Relaxed structures from a DFT study of the reaction Hf-O + HF → Hf-F + H-O of one molecule with one Hf-O bond in amorphous HfAl2O5

They can include metastable forms, forms that only their symmetry keeps from distorting, and reference structures, such as a clean host or a free molecule. Many lattices were held, and may come from another functional. Learned potentials proposed many of the starting structures, and made any amorphous part.

A cell of the film after the reaction (28 Al, 1 F, 1 H, 14 Hf and 70 O atoms), relaxed in r2SCAN+rVV10:
114
Lattice="10.4811 0.2632 -0.0373 0.2635 10.5905 -0.1359 -0.0382 -0.1349 10.8374" pbc="T T T"
Hf 4.751 6.872 0.027
H 0.738 0.217 0.08
O 6.604 5.908 0.078
Hf 4.415 10.207 0.095
O 3.643 1.754 0.314
O 7.958 1.908 0.437
O 8.69 7.223 0.383
O 5.838 8.629 0.387
O 8.722 10.067 0.663
O 5.425 3.436 0.812
O 3.325 8.44 0.778
O 2.375 3.832 0.851
Al 9.676 8.589 0.922
Al 1.67 5.48 1.133
O 5.894 0.328 1.336
O 10.273 2.563 1.367
F 1.302 10.456 1.446
Hf 1.84 1.772 1.472
O 10.53 5.548 1.53
Al 7.674 6.325 1.476
O 7.962 4.574 1.734
Al 9.717 4.137 1.899
O 4.496 6.315 1.987
Al 6.327 9.153 2.055
O 3.393 0.494 2.171
Hf 8.302 0.883 2.33
Hf 5.063 1.906 2.273
O 7.207 7.62 2.539
Al 3.404 7.796 2.452
O 2.109 6.47 2.611
O 9.881 8.495 2.762
O 4.812 8.868 2.995
O 6.949 2.34 3.079
O 7.516 10.016 3.138
O 3.972 3.435 3.331
Al 4.68 5.127 3.283
O 9.827 0.715 3.428
O 2.398 8.912 3.427
O 1.617 1.942 3.452
O 9.384 3.716 3.556
Al 7.614 3.906 3.648
Al 3.767 10.221 3.57
O 6.336 5.149 3.825
Al 8.289 8.332 3.772
Al 0.757 8.524 3.92
O 4.979 0.767 4.086
Al 1.856 5.87 4.252
Al 2.565 3.047 4.446
O 1.258 4.263 4.447
Al 0.717 0.72 4.562
O 3.618 5.655 4.642
O 8.572 6.759 4.662
O 2.597 0.433 5.063
O 0.846 7.068 5.076
Al 10.071 3.831 5.171
O 7.88 9.218 5.287
O 0.55 9.674 5.253
Hf 6.413 0.337 5.457
O 8.013 4.189 5.458
Al 7.04 5.838 5.542
O 0.128 1.923 5.733
O 7.916 1.581 5.807
O 5.971 7.257 5.93
Al 9.712 6.673 6.044
O 3.108 3.326 6.156
Al 4.083 4.828 6.172
O 5.775 4.622 6.372
O 5.283 9.745 6.442
Al 3.61 10.388 6.357
O 10.314 5.061 6.471
O 2.915 8.79 6.579
O 5.556 1.753 6.792
Al 1.121 8.66 6.775
O 9.896 8.197 7.008
Hf 7.024 3.2 7.099
O 8.102 6.464 7.077
Hf 7.603 8.494 7.11
Hf 9.435 1.092 7.176
O 3.561 6.025 7.283
Hf 4.593 7.773 7.274
O 7.83 10.488 7.542
O 8.994 2.986 7.626
O 0.79 10.162 7.713
O 3.118 0.907 7.816
Al 2.552 2.88 7.828
O 0.977 2.165 8.311
Hf 10.303 4.337 8.427
O 1.465 7.548 8.385
Al 4.952 1.435 8.454
O 1.825 4.447 8.486
O 6.23 7.647 8.526
O 7.212 4.61 8.757
Al 1.624 0.506 8.85
O 3.965 2.85 8.908
Al 2.735 5.918 8.908
Al 10.239 7.942 8.892
O 9.797 6.203 9.021
O 6.577 2.148 9.108
O 8.505 8.573 9.077
O 9.12 0.948 9.247
O 3.784 7.56 9.238
Hf 7.762 6.518 9.315
O 5.569 10.572 9.322
O 2.744 9.868 9.711
Hf 7.431 0.069 9.841
O 4.127 5.067 9.933
Al 2.148 8.163 10.109
O 9.282 3.714 10.155
O 0.813 0.956 10.44
Hf 7.088 3.581 10.531
O 0.38 8.36 10.531
Al 9.623 2.029 10.561
Al 3.84 3.415 10.621
O 2.086 6.329 10.599

A cell of the film after the reaction (28 Al, 1 F, 1 H, 14 Hf and 70 O atoms), relaxed in r2SCAN+rVV10:
114
Lattice="10.7325 -0.2375 -0.228 -0.2311 10.6139 0.0199 -0.227 0.023 10.953" pbc="T T T"
O 9.29 3.968 -0.141
O 9.495 0.054 -0.023
Hf 3.792 6.544 0.059
Al 9.067 7.242 0.071
Hf 8.834 2.047 0.362
O 4.477 4.748 0.411
O 10.515 8.474 0.423
O 5.596 9.788 0.45
Al 5.532 3.371 0.472
Al 6.225 8.177 0.731
Hf 0.416 5.317 0.755
O 1.977 6.466 0.783
Al 4.629 0.247 1.119
O 0.228 2.541 1.11
O 7.18 3.313 1.206
O 7.912 8.194 1.221
O 2.791 10.046 1.216
O 4.823 1.988 1.33
O 9.531 6.049 1.447
Al 8.104 4.888 1.481
O 4.976 7.277 1.58
Hf 9.489 9.724 1.723
O 8.573 0.99 2.11
O 0.735 0.194 2.416
Al 1.055 1.938 2.518
O 1.089 4.603 2.642
O 7.018 5.908 2.556
O 8.985 3.763 2.747
O 2.722 1.772 2.938
O 4.804 0.084 3.013
Al 7.925 2.332 3.103
Al 4.5 2.175 3.187
Al 5.321 6.532 3.231
Hf 2.32 10.217 3.226
Al 7.898 7.342 3.263
O 4.266 4.037 3.363
O 9.179 8.59 3.373
Al 2.68 4.875 3.51
Al 10.535 3.859 3.612
O 3.449 6.471 3.606
O 6.279 8.163 3.616
O 6.291 2.454 3.702
O 1.414 8.595 3.839
O 0.139 2.365 3.935
Al 5.361 9.539 4.135
O 8.405 1.555 4.688
O 8.672 6.619 4.739
Al 2.543 7.464 4.821
O 3.795 8.897 4.755
Al 10.079 1.122 4.905
Al 5.392 4.038 4.871
O 5.653 5.841 4.923
O 1.01 6.508 4.921
Hf 10.418 7.983 4.931
O 1.938 4.121 4.962
F 2.76 0.34 5.102
O 4.527 2.278 5.161
O -0.084 10.432 5.16
O 10.015 4.202 5.264
H 3.442 9.566 5.394
O 5.936 10.256 5.656
Hf 6.663 1.699 5.837
O 7.009 3.783 5.802
Al 0.739 5.28 6.149
Hf 8.464 5.215 6.177
Hf 2.894 2.984 6.316
O 3.343 6.899 6.421
O 4.403 4.348 6.51
O 1.388 8.677 6.515
O 10.513 1.53 6.563
Al 4.993 6.184 6.618
O 9.483 8.759 6.596
O 10.379 6.207 6.807
O 6.13 7.576 7.139
Al 5.737 9.255 7.126
Hf 0.554 10.49 7.167
O 2.236 1.4 7.303
O 8.054 1.151 7.397
O 1.511 4.33 7.38
O 5.578 2.113 7.531
Al 9.391 2.283 7.675
O 8.918 3.932 7.905
O 4.17 9.161 7.869
O 8.144 6.216 7.987
Hf 2.571 7.974 8.067
Al 5.083 3.773 8.231
O 5.635 5.455 8.229
Hf 9.81 7.603 8.209
O 3.367 3.15 8.627
O 2.005 10.063 8.642
O 6.257 10.099 8.618
O 10.257 9.822 8.702
Al 2.912 1.173 8.929
Al 2.243 4.521 8.93
Al 6.652 6.826 8.886
Al 5.936 1.407 9.112
O 2.97 6.098 9.062
Hf 8.31 10.412 9.115
O 0.902 7.924 9.24
O 9.854 1.83 9.305
Al 8.641 4.991 9.364
O 8.201 8.3 9.446
Al 4.706 9.419 9.646
O 4.42 0.628 9.714
O 5.723 3.11 9.754
O 9.925 6.167 9.895
O 5.516 7.723 9.995
O 7.358 1.24 10.067
O 1.131 4.093 10.218
O 3.143 8.543 10.185
O 1.747 1.174 10.286
Al 0.588 2.427 10.422
O 7.452 5.954 10.454
Hf 1.245 9.535 10.511

A cell of the film after the reaction (28 Al, 1 F, 1 H, 14 Hf and 70 O atoms), relaxed in r2SCAN+rVV10:
114
Lattice="10.7023 0.4296 -0.0878 0.433 10.5513 0.0569 -0.091 0.0595 11.0292" pbc="T T T"
O 1.997 4.608 0.295
Al 9.419 4.553 0.308
O 7.038 6.679 0.325
Al 3.64 5.707 0.404
O 0.267 0.983 0.586
O 5.489 1.942 0.579
O 4.408 7.425 0.747
O 7.801 4.017 0.751
O 9.99 6.154 0.826
Al 3.991 1.127 1.181
O 9.854 9.605 1.242
O 2.634 2.233 1.314
Al 6.032 7.709 1.33
O 6.845 9.341 1.291
O 0.144 3.383 1.495
O 1.228 6.992 1.712
O 2.985 9.656 1.727
O 3.658 5.093 2.132
Al 10.601 2.151 2.185
Al 7.368 3.167 2.232
Hf 1.095 8.997 2.247
Al 8.4 9.28 2.184
Hf 1.994 3.874 2.378
O 8.904 2.284 2.61
O 8.491 7.567 2.619
O 4.248 0.612 2.823
Hf 10.385 6.704 2.777
O 6.603 4.65 2.93
O 5.954 7.093 2.982
O 6.554 1.886 3.163
Al 7.525 6.195 3.245
O 0.208 0.155 3.325
Al 4.908 4.934 3.334
Al 3.715 9.711 3.427
O 1.13 2.433 3.564
O 9.111 5.318 3.632
O 8.529 10.217 3.631
O 1.189 5.182 3.819
O 2.462 8.44 3.783
O 10.724 8.481 3.758
Al 5.029 1.708 3.981
Al 8.098 1.45 4.051
O 4.396 3.385 4.154
Al 1.137 1.03 4.585
O 4.91 8.968 4.553
O 2.625 0.17 4.803
O 4.636 5.882 4.824
Al 5.627 7.392 4.827
Al 9.76 9.688 4.851
O 7.952 3.004 4.957
O 7.331 6.492 5.037
H 8.393 7.67 5.348
Al 1.762 8.157 5.339
O 8.997 0.778 5.494
O 5.108 0.854 5.494
Hf 8.581 4.673 5.518
Al 1.242 4.989 5.559
O 9.057 8.296 5.725
Al 4.374 9.987 5.951
O 2.459 3.793 6.061
O 0.481 9.14 6.127
Hf 4.446 4.376 6.216
O 10.526 4.728 6.18
O 1.465 6.626 6.236
O 0.683 1.395 6.263
O 5.844 7.652 6.624
O 2.963 8.783 6.637
O 6.662 4.734 6.705
Al 8.962 1.49 7.115
Al 1.808 2.523 7.089
Al 7.008 6.42 7.097
Al 5.572 1.057 7.23
O 5.161 2.831 7.181
O 8.814 6.298 7.292
O 2.842 1.118 7.499
O 7.256 1.467 7.488
O 8.774 3.358 7.451
Hf 10.069 8.039 7.55
O 5.294 9.977 7.503
O 3.805 5.56 7.643
Hf 1.61 10.257 7.625
Al 6.911 3.238 7.738
F 8.921 9.604 7.837
Hf 2.658 7.048 8.135
Al 5.679 8.407 8.302
O 10.134 0.878 8.376
Hf 10 4.749 8.364
O 1.108 3.193 8.521
O 1.063 8.43 8.489
O 0.506 5.987 8.74
O 6.57 6.769 8.77
O 4.059 8.249 9.022
O 5.271 1.247 9.102
Al 3.5 0.876 9.194
O 6.505 3.659 9.382
O 2.404 10.497 9.542
O 6.825 9.025 9.607
O 9.483 8.095 9.718
O 8.523 5.526 9.815
O 3.278 2.524 9.871
Al 7.823 7.392 9.915
O 10.102 3.672 10.073
Al 4.998 3.044 10.162
O 2.508 6.808 10.245
Hf 10.316 10.737 10.441
Al 6.75 5.075 10.496
O 8.068 0.834 10.558
Hf 1.347 2.819 10.628
Hf 6.684 10.734 10.648
Hf 0.475 6.838 10.738
O 4.907 4.787 10.801
Hf 3.136 8.883 10.817
O 4.478 10.505 10.917
O 1.078 8.842 11.065

A cell of the film after the reaction (28 Al, 1 F, 1 H, 14 Hf and 70 O atoms), relaxed in r2SCAN+rVV10:
114
Lattice="10.7023 0.4296 -0.0878 0.433 10.5513 0.0569 -0.091 0.0595 11.0292" pbc="T T T"
O 6.923 6.725 0.002
O 1.279 8.751 0.145
O 4.69 10.484 0.07
O 2.016 4.62 0.276
Al 9.401 4.629 0.286
Al 3.652 5.715 0.431
H 9.769 9.617 0.399
O 0.268 1.15 0.469
O 7.787 4.096 0.749
O 9.951 6.257 0.654
O 5.541 2.157 0.788
O 4.368 7.419 0.798
Al 4.025 1.23 1.25
O 2.633 2.286 1.292
Al 6.031 7.593 1.257
O 6.816 9.226 1.297
O 10.765 3.942 1.439
O 9.764 9.342 1.36
O 1.209 6.885 1.729
O 2.939 9.694 1.749
Al 7.176 2.929 2
Al 10.578 2.18 2.121
O 3.669 5.024 2.145
Hf 1.085 8.918 2.238
Al 8.28 9.066 2.271
O 8.837 2.168 2.448
Hf 1.951 3.917 2.378
O 8.357 7.332 2.463
Hf 10.322 6.622 2.705
O 4.184 0.694 2.888
O 5.898 6.827 2.864
O 6.623 4.443 2.968
O 0.214 0.151 3.187
Al 7.491 6.008 3.241
O 6.609 1.815 3.318
Al 4.936 4.878 3.338
Al 3.628 9.76 3.403
O 1.135 2.41 3.494
O 9.1 5.265 3.705
O 8.392 10.011 3.679
O 1.148 5.172 3.83
O 10.492 8.325 3.795
O 2.355 8.411 3.782
Al 8.203 1.317 3.958
Al 5.063 1.643 4.081
O 4.468 3.333 4.236
O 4.863 8.897 4.278
Al 1.13 0.98 4.501
Al 5.577 7.359 4.662
O 4.601 5.871 4.816
O 3.024 10.636 4.916
O 7.268 6.582 4.971
Al 9.584 9.447 4.967
O 8.509 2.782 5.104
O 9.036 0.555 5.373
Al 1.863 8.129 5.399
O 5.241 0.628 5.506
Hf 8.592 4.653 5.573
Al 1.276 4.974 5.554
Al 4.592 9.703 5.923
O 0.524 1.418 6.109
O 2.512 3.832 6.062
O 0.503 9.008 6.149
Hf 4.552 4.345 6.218
O 10.671 4.526 6.234
O 1.435 6.602 6.268
O 8.785 8.573 6.329
O 6.699 4.536 6.447
O 5.856 8.215 6.369
Al 9.083 1.766 6.631
Al 7.536 7.309 6.593
O 3.092 8.672 6.626
Al 1.572 2.634 6.962
O 9.062 6.224 7.026
Al 5.706 1.035 7.196
O 5.152 2.723 7.191
O 2.619 1.267 7.43
O 7.396 1.48 7.398
O 8.78 3.433 7.54
Hf 10.381 7.899 7.477
O 3.951 5.562 7.643
Hf 1.603 10.289 7.6
Al 6.924 3.252 7.694
O 5.072 10.19 7.719
O 10.112 1.054 8.078
Hf 2.837 7.034 8.189
O 6.897 7.112 8.232
Hf 10.035 4.808 8.342
Al 5.763 8.544 8.26
O 1.212 8.413 8.515
O 1.06 3.166 8.558
O 0.699 5.912 8.715
Al 3.594 0.907 8.912
O 4.258 8.149 9.085
O 5.38 1.313 9.218
O 6.492 3.696 9.328
O 9.539 7.884 9.346
O 2.627 10.413 9.419
O 6.961 9.158 9.537
O 8.474 5.491 9.694
Al 7.883 7.349 9.675
O 3.33 2.477 9.847
Hf 9.481 1.518 9.981
O 10.002 3.596 10.07
F 9.746 10.118 10.07
Al 5.036 3.027 10.172
O 2.568 6.811 10.251
Al 6.745 5.04 10.485
Hf 1.463 2.868 10.603
Hf 0.543 6.959 10.665
Hf 6.665 10.703 10.734
O 4.908 4.787 10.795
Hf 3.178 8.956 10.845
O 7.77 1.38 10.866

A cell of the film with the gas or its products, at a minimum along the reaction's path (28 Al, 1 F, 1 H, 14 Hf and 70 O atoms), relaxed in r2SCAN+rVV10:
114
Lattice="10.4811 0.2632 -0.0373 0.2635 10.5905 -0.1359 -0.0382 -0.1349 10.8374" pbc="T T T"
O 6.54 5.924 0.034
Hf 4.673 6.841 0.021
Hf 4.404 10.152 0.077
O 3.787 1.795 0.321
O 8.007 1.809 0.374
O 8.666 7.156 0.395
O 5.789 8.569 0.388
O 8.747 10.025 0.632
O 5.484 3.488 0.776
O 2.504 3.881 0.83
O 3.267 8.416 0.771
Al 9.638 8.508 0.912
Al 1.68 5.465 1.161
O 5.802 0.248 1.35
Hf 1.913 1.983 1.39
O 10.165 2.374 1.499
Al 7.59 6.287 1.46
O 7.985 4.568 1.57
O 0.134 5.019 1.647
O 3.167 0.45 2.047
Al 9.61 4.007 1.984
O 4.447 6.311 1.994
Al 6.289 9.141 2.05
Hf 8.478 0.829 2.233
Hf 5.1 1.913 2.17
Al 3.327 7.808 2.447
O 7.127 7.582 2.537
O 2.058 6.495 2.612
O 9.81 8.399 2.743
O 7.056 2.248 2.787
O 4.738 8.876 2.969
O 7.59 10.016 3.047
O 10.229 0.328 3.217
O 3.963 3.434 3.251
Al 4.665 5.124 3.272
O 1.625 2.052 3.425
O 2.287 8.973 3.363
Al 3.687 10.245 3.484
O 9.189 3.562 3.629
O 6.325 5.083 3.835
Al 8.221 8.282 3.754
Al 0.571 8.913 3.812
Al 7.4 3.65 3.93
O 4.92 0.725 3.957
Al 1.772 6.009 4.28
Al 2.531 3.221 4.379
O 1.156 4.38 4.43
Al 0.831 0.814 4.538
O 3.551 5.596 4.623
O 8.553 6.746 4.667
H 8.756 1.745 4.914
O 2.594 0.43 5.044
F 6.296 2.659 4.975
Al 10.025 3.94 5.169
O 0.816 7.224 5.158
O 7.69 9.179 5.225
Hf 6.306 0.386 5.363
O 0.497 9.829 5.374
O 8.24 1.189 5.52
O 0.074 1.989 5.616
O 8.039 4.244 5.589
Al 7.028 5.861 5.565
O 5.883 7.23 5.88
O 3.077 3.322 6.116
Al 9.678 6.735 6.065
Al 4.058 4.827 6.179
O 5.264 9.758 6.377
Al 3.57 10.369 6.359
O 5.746 4.702 6.498
O 10.29 5.122 6.497
O 2.901 8.761 6.537
Al 1.108 8.591 6.716
O 5.654 1.626 6.908
O 9.84 8.253 7.032
O 8.052 6.546 7.075
Hf 7.543 8.565 7.101
Hf 9.629 0.995 7.183
Hf 6.961 3.242 7.187
O 3.456 6.02 7.25
Hf 4.546 7.739 7.246
O 7.962 10.544 7.495
O 8.928 2.877 7.561
O 3.107 0.867 7.847
Al 2.511 2.813 7.787
O 0.871 10.047 7.804
O 0.895 2.06 8.123
Hf 10.227 4.287 8.404
O 1.431 7.457 8.38
Al 4.943 1.382 8.511
O 1.761 4.354 8.509
O 6.195 7.692 8.48
O 7.306 4.602 8.777
O 3.954 2.83 8.854
Al 2.654 5.882 8.877
Al 10.21 7.93 8.883
Al 1.598 0.492 8.967
O 9.74 6.182 9.013
O 6.577 2.151 9.145
O 8.47 8.588 9.098
O 3.75 7.557 9.221
O 9.28 0.866 9.265
Hf 7.714 6.559 9.31
O 5.613 10.518 9.323
Hf 7.508 0.087 9.789
O 4.121 5.069 9.829
O 2.717 9.84 9.751
O 9.367 3.607 10.149
Al 2.119 8.139 10.093
O 1.033 1.242 10.517
Al 9.767 1.943 10.575
Al 3.933 3.439 10.55
Hf 7.189 3.568 10.559
O 2.088 6.287 10.607
O 0.363 8.296 10.553

A cell of the film after the reaction (28 Al, 1 F, 1 H, 14 Hf and 70 O atoms), relaxed in r2SCAN+rVV10:
114
Lattice="10.4811 0.2632 -0.0373 0.2635 10.5905 -0.1359 -0.0382 -0.1349 10.8374" pbc="T T T"
O 6.543 5.936 0.036
Hf 4.675 6.846 0.027
Hf 4.409 10.157 0.089
O 3.784 1.798 0.323
O 8.004 1.824 0.383
O 8.655 7.2 0.389
O 5.797 8.574 0.387
O 8.782 10.071 0.628
O 5.473 3.502 0.789
O 2.498 3.884 0.841
O 3.275 8.42 0.779
Al 9.647 8.54 0.911
Al 1.681 5.477 1.157
O 5.803 0.252 1.363
Hf 1.912 1.978 1.39
O 10.166 2.404 1.498
O 8.002 4.584 1.549
Al 7.603 6.297 1.451
O 0.122 5.06 1.617
Al 9.625 4.038 1.99
O 4.457 6.305 2
Al 6.304 9.139 2.048
O 3.178 0.455 2.062
Hf 5.103 1.919 2.182
Hf 8.486 0.864 2.264
O 7.117 7.562 2.543
Al 3.35 7.805 2.455
O 2.065 6.501 2.606
O 9.825 8.384 2.737
O 7.041 2.28 2.787
O 4.758 8.88 2.971
O 7.634 9.987 3.01
O 10.266 0.307 3.188
O 3.968 3.427 3.275
Al 4.68 5.113 3.278
O 1.625 2.057 3.415
O 2.318 8.963 3.38
Al 3.711 10.247 3.496
O 9.21 3.605 3.63
Al 8.227 8.265 3.738
Al 0.602 8.883 3.799
O 6.334 5.038 3.852
O 4.947 0.73 3.984
Al 7.445 3.619 3.974
Al 1.778 6.009 4.272
Al 2.522 3.214 4.39
O 1.163 4.384 4.429
Al 0.83 0.824 4.52
O 3.558 5.612 4.618
O 8.556 6.744 4.665
H 8.802 0.203 4.984
O 2.592 0.431 5.042
F 6.46 2.57 5.067
O 0.821 7.229 5.145
Al 10.024 3.913 5.183
O 7.685 9.164 5.21
O 8.352 1.015 5.29
Hf 6.312 0.402 5.425
O 0.462 9.822 5.353
O 0.157 2.001 5.648
O 8.042 4.268 5.614
Al 7.031 5.861 5.553
O 5.886 7.232 5.886
O 3.069 3.331 6.125
Al 9.679 6.729 6.061
Al 4.039 4.841 6.174
O 5.254 9.761 6.404
Al 3.558 10.379 6.366
O 5.726 4.703 6.481
O 10.298 5.121 6.494
O 2.894 8.769 6.536
Al 1.104 8.594 6.716
O 5.633 1.646 6.94
O 9.843 8.25 7.027
Hf 9.636 1.027 7.146
O 8.054 6.552 7.08
Hf 7.546 8.566 7.095
Hf 6.929 3.287 7.238
Hf 4.547 7.753 7.248
O 3.451 6.033 7.251
O 8.896 2.869 7.511
O 7.945 10.567 7.457
Al 2.498 2.824 7.793
O 0.868 10.073 7.778
O 3.091 0.88 7.852
O 0.879 2.08 8.155
Hf 10.221 4.292 8.398
O 1.433 7.474 8.379
Al 4.925 1.393 8.539
O 1.752 4.371 8.511
O 6.2 7.708 8.479
O 7.307 4.624 8.794
O 3.936 2.841 8.866
Al 2.658 5.89 8.879
Al 10.214 7.936 8.885
Al 1.587 0.496 8.974
O 9.741 6.19 9.017
O 8.478 8.613 9.088
O 9.267 0.889 9.241
O 6.563 2.175 9.162
O 3.756 7.563 9.222
Hf 7.716 6.583 9.317
O 5.617 10.529 9.336
O 2.724 9.846 9.749
Hf 7.516 0.103 9.789
O 4.125 5.074 9.832
O 9.357 3.602 10.122
Al 2.127 8.147 10.095
O 1.016 1.215 10.533
O 0.37 8.305 10.55
Al 9.758 1.945 10.575
Al 3.927 3.447 10.562
Hf 7.184 3.583 10.581
O 2.099 6.298 10.606

A cell of the film with the gas or its products, at a minimum along the reaction's path (28 Al, 1 F, 1 H, 14 Hf and 70 O atoms), relaxed in r2SCAN+rVV10:
114
Lattice="10.4811 0.2632 -0.0373 0.2635 10.5905 -0.1359 -0.0382 -0.1349 10.8374" pbc="T T T"
Hf 4.701 6.808 0.04
O 6.596 5.874 0.072
Hf 4.403 10.194 0.213
O 5.867 8.574 0.302
O 3.811 1.8 0.374
O 7.993 1.798 0.406
O 8.737 7.081 0.456
O 5.528 3.5 0.745
O 8.721 9.976 0.722
O 2.566 3.893 0.847
O 3.299 8.423 0.79
Al 9.672 8.474 0.968
Al 1.783 5.488 1.197
O 5.891 0.294 1.393
Hf 1.95 1.989 1.402
O 10.15 2.342 1.502
O 0.189 5.093 1.51
Al 7.599 6.272 1.505
O 7.984 4.545 1.717
Al 9.716 4.05 1.847
O 4.514 6.346 2.025
Al 6.418 9.18 1.981
O 3.224 0.519 2.176
Hf 5.134 1.974 2.176
Hf 8.483 0.867 2.284
O 7.203 7.625 2.539
Al 3.4 7.87 2.48
O 2.132 6.508 2.661
O 9.865 8.376 2.802
O 4.828 8.993 2.771
O 7.11 2.317 2.968
O 10.257 0.294 3.172
O 7.61 10.051 3.156
O 3.976 3.487 3.292
Al 4.685 5.16 3.321
O 1.514 2.173 3.351
O 9.422 3.772 3.541
O 2.411 8.979 3.495
Al 7.652 3.894 3.638
Al 3.906 10.294 3.671
O 6.361 5.127 3.835
Al 8.281 8.257 3.811
Al 0.656 8.915 3.827
O 5.03 1.022 3.927
Al 1.87 6.007 4.342
Al 2.567 3.1 4.427
Al 0.759 0.887 4.459
O 1.289 4.381 4.546
O 3.657 5.695 4.697
O 8.572 6.71 4.722
O 2.483 0.695 4.984
Al 10.083 3.911 5.156
O 0.861 7.193 5.22
Hf 6.337 0.287 5.272
O 7.765 9.132 5.305
O 4.773 9.811 5.293
O 0.47 9.825 5.374
O 8.041 4.141 5.464
O 10.502 2.229 5.577
Al 7.054 5.767 5.627
O 7.906 1.472 5.766
O 5.951 7.172 6.047
O 3.141 3.299 6.147
Al 9.732 6.68 6.093
Al 4.121 4.787 6.195
Al 3.423 10.425 6.215
O 5.805 4.508 6.414
O 10.287 5.056 6.532
O 2.866 8.787 6.594
Al 1.081 8.595 6.732
O 5.577 1.545 6.792
Hf 9.571 0.988 7.132
Hf 7.072 3.014 7.051
O 8.097 6.452 7.143
O 9.875 8.183 7.087
Hf 4.478 7.743 7.242
Hf 7.61 8.473 7.168
O 3.532 5.969 7.297
F 5.751 9.445 7.386
O 9.008 2.857 7.645
O 8.07 10.437 7.6
O 3.154 0.789 7.821
Al 2.575 2.796 7.795
O 0.846 10.039 7.818
O 0.97 2.054 8.113
Hf 10.308 4.226 8.429
O 1.489 7.441 8.438
Al 4.961 1.316 8.465
O 1.831 4.335 8.536
O 6.214 7.472 8.689
O 7.373 4.526 8.756
O 3.992 2.764 8.877
Al 2.693 5.866 8.903
Al 10.265 7.902 8.934
Al 1.613 0.479 8.961
O 6.637 2.095 9.056
O 9.882 6.13 9.062
O 3.814 7.593 9.227
O 8.484 8.474 9.164
O 9.305 0.868 9.303
Hf 7.885 6.378 9.379
H 6.076 8.138 9.42
O 5.637 10.599 9.488
Hf 7.808 10.651 9.687
O 4.183 5.053 9.822
O 2.747 9.871 9.812
Al 2.171 8.156 10.119
O 9.383 3.628 10.242
O 1.066 1.285 10.508
Al 3.961 3.421 10.547
Hf 7.191 3.493 10.499
Al 9.795 1.931 10.591
O 2.223 6.301 10.644
O 0.399 8.273 10.604

A cell of the film after the reaction (28 Al, 1 F, 1 H, 14 Hf and 70 O atoms), relaxed in r2SCAN+rVV10:
114
Lattice="10.4811 0.2632 -0.0373 0.2635 10.5905 -0.1359 -0.0382 -0.1349 10.8374" pbc="T T T"
Hf 4.835 6.88 -0.095
O 6.675 5.817 0.107
Hf 4.415 10.224 0.101
O 5.917 8.634 0.305
O 3.771 1.832 0.379
O 7.969 1.797 0.409
O 8.751 7.119 0.454
O 3.359 8.423 0.738
O 8.733 10.023 0.682
O 5.528 3.468 0.761
O 2.488 3.883 0.833
Al 9.676 8.527 0.923
Al 1.725 5.498 1.124
O 5.816 0.288 1.407
Hf 1.911 1.966 1.39
O 10.154 2.332 1.504
Al 7.652 6.273 1.527
O 0.155 5.102 1.584
O 7.999 4.539 1.798
Al 9.723 4.023 1.897
O 4.569 6.348 1.932
Al 6.359 9.172 2.013
O 3.159 0.441 2.06
Hf 5.113 1.954 2.214
Hf 8.488 0.868 2.283
Al 3.425 7.803 2.403
O 7.195 7.62 2.544
O 2.164 6.469 2.593
O 9.864 8.392 2.75
O 4.813 8.914 2.93
O 7.038 2.291 3.025
O 7.596 10.054 3.093
O 10.26 0.308 3.186
O 4.003 3.497 3.271
Al 4.707 5.187 3.253
O 1.627 2.088 3.413
O 2.363 8.93 3.362
Al 3.743 10.252 3.49
O 9.413 3.631 3.574
Al 7.641 3.882 3.647
Al 8.3 8.301 3.761
Al 0.642 8.9 3.797
O 6.353 5.132 3.859
O 4.926 0.839 3.964
Al 1.867 6.022 4.277
Al 2.579 3.207 4.384
Al 0.818 0.823 4.512
O 1.257 4.402 4.477
O 3.654 5.694 4.639
O 8.577 6.779 4.728
O 2.568 0.449 4.988
Al 10.104 3.875 5.168
O 0.862 7.191 5.163
O 7.924 9.272 5.231
Hf 6.38 0.363 5.314
O 0.493 9.803 5.345
O 8.044 4.196 5.456
Al 7.073 5.819 5.605
O 7.948 1.544 5.74
O 0.122 1.948 5.656
O 6.051 7.29 6.001
O 3.135 3.349 6.112
Al 9.781 6.685 6.064
O 5.197 9.808 6.121
Al 4.12 4.848 6.173
Al 3.557 10.417 6.297
O 5.814 4.633 6.48
O 10.305 5.056 6.509
O 2.92 8.788 6.543
O 5.599 1.736 6.745
Al 1.131 8.624 6.725
O 9.886 8.217 7.041
Hf 7.683 8.482 7.005
Hf 9.547 1 7.121
Hf 7.115 3.118 7.062
O 8.121 6.466 7.139
O 3.55 6.047 7.264
Hf 4.579 7.823 7.261
O 7.971 10.474 7.526
O 9.052 2.876 7.614
O 3.146 0.899 7.804
Al 2.567 2.862 7.786
O 0.865 10.104 7.765
O 0.98 2.123 8.193
F 6.086 8.837 8.24
Al 4.973 1.465 8.412
Hf 10.305 4.255 8.446
H 5.724 5.66 8.426
O 1.468 7.509 8.362
O 1.821 4.411 8.466
O 5.879 6.588 8.685
O 7.488 4.522 8.766
Al 1.612 0.529 8.942
O 3.989 2.865 8.872
Al 2.672 5.935 8.872
Al 10.259 7.925 8.895
O 6.655 2.169 9.026
O 9.884 6.159 9.059
O 8.436 8.462 9.097
O 3.756 7.639 9.211
O 9.235 0.851 9.267
Hf 7.887 6.433 9.388
O 5.327 0.178 9.575
Hf 7.735 10.617 9.629
O 2.75 9.893 9.745
O 4.089 5.083 9.9
Al 2.16 8.182 10.099
O 9.404 3.608 10.261
O 1.016 1.208 10.527
Hf 7.21 3.503 10.517
O 0.376 8.358 10.539
Al 9.757 1.891 10.583
Al 3.935 3.444 10.581
O 2.048 6.341 10.568
